Relaxed surfaces of Sc3Si5 (P-62m)

Miller indices refer to the conventional cell with roughly a = 6.4 Å, c = 3.9 Å. A slab's termination, or an adsorbate's site, needn't be the most stable one. Unless it was free, the lattice is the bulk crystal's, which may come from another functional.

A (10-10) slab with Sc2Si4 beyond the crystal's formula (Sc8Si14), relaxed in r2SCAN+rVV10:
22
Lattice="3.8727 0 0 0 6.291 0 0 0 28.4994" pbc="T T F"
Si 1.936 5.411 7.548
Si 1.936 3.074 7.707
Sc 0 1.143 8.055
Sc 0 4.284 9.502
Si 1.936 0.014 9.702
Si 1.936 2.359 10.015
Sc 0 0.902 11.529
Si 1.936 4.753 11.508
Si 1.936 2.379 12.89
Si 1.936 0.018 13.34
Sc 0 4.305 13.507
Sc 0 1.16 14.993
Si 1.936 3.164 15.16
Si 1.936 5.524 15.61
Si 1.936 1.608 16.991
Sc 0 4.047 16.971
Si 1.936 5.505 18.485
Si 1.936 3.16 18.797
Sc 0 1.138 18.997
Sc 0 4.289 20.444
Si 1.936 6.22 20.792
Si 1.936 2.266 20.952

A (10-10) slab with ScSi3 beyond the crystal's formula (Sc7Si13), relaxed in r2SCAN+rVV10:
20
Lattice="3.8727 0 0 0 6.291 0 0 0 28.5416" pbc="T T F"
Si 1.936 2.876 8.307
Si 1.936 5.193 8.413
Sc 0 0.871 8.824
Si 1.936 2.021 10.445
Sc 0 4.03 10.406
Si 1.936 6.008 10.612
Sc 0 1.025 12.329
Si 1.936 3.158 12.438
Si 1.936 5.487 12.958
Si 1.936 1.629 14.271
Sc 0 3.992 14.271
Si 1.936 5.487 15.583
Si 1.936 3.158 16.103
Sc 0 1.025 16.213
Si 1.936 6.008 17.93
Si 1.936 2.021 18.096
Sc 0 4.03 18.135
Sc 0 0.871 19.718
Si 1.936 5.193 20.129
Si 1.936 2.876 20.235

A (10-10) slab with ScSi beyond the crystal's formula (Sc16Si26), relaxed in r2SCAN+rVV10:
42
Lattice="6.291 0 0 0 7.7454 0 0 0 28.4994" pbc="T T F"
Si 5.461 5.809 7.577
Si 3.064 1.936 7.843
Si 3.105 5.809 7.768
Sc 1.238 3.91 8.164
Sc 1.238 7.708 8.164
Sc 4.279 0.008 9.486
Sc 4.279 3.864 9.486
Si 6.276 1.936 9.559
Si 0.025 5.809 9.743
Si 2.332 1.936 10.092
Si 2.369 5.809 10.077
Sc 0.846 0.026 11.527
Si 4.757 1.936 11.469
Sc 0.846 3.847 11.527
Si 4.729 5.809 11.515
Si 2.351 1.936 12.895
Si 2.353 5.809 12.868
Si 6.28 1.936 13.336
Si 6.288 5.809 13.349
Sc 4.275 0.009 13.497
Sc 4.275 3.864 13.497
Sc 1.13 0.009 15.003
Sc 1.13 3.864 15.003
Si 3.134 1.936 15.164
Si 3.142 5.809 15.15
Si 5.496 1.936 15.604
Si 5.498 5.809 15.631
Sc 3.992 0.026 16.973
Si 1.611 1.936 17.031
Sc 3.992 3.847 16.973
Si 1.583 5.809 16.985
Si 5.477 1.936 18.407
Si 5.515 5.809 18.423
Si 3.171 5.809 18.757
Si 3.13 1.936 18.94
Sc 1.134 0.008 19.014
Sc 1.134 3.864 19.014
Sc 4.383 3.91 20.335
Sc 4.383 7.708 20.335
Si 6.209 1.936 20.657
Si 6.251 5.809 20.731
Si 2.315 5.809 20.922
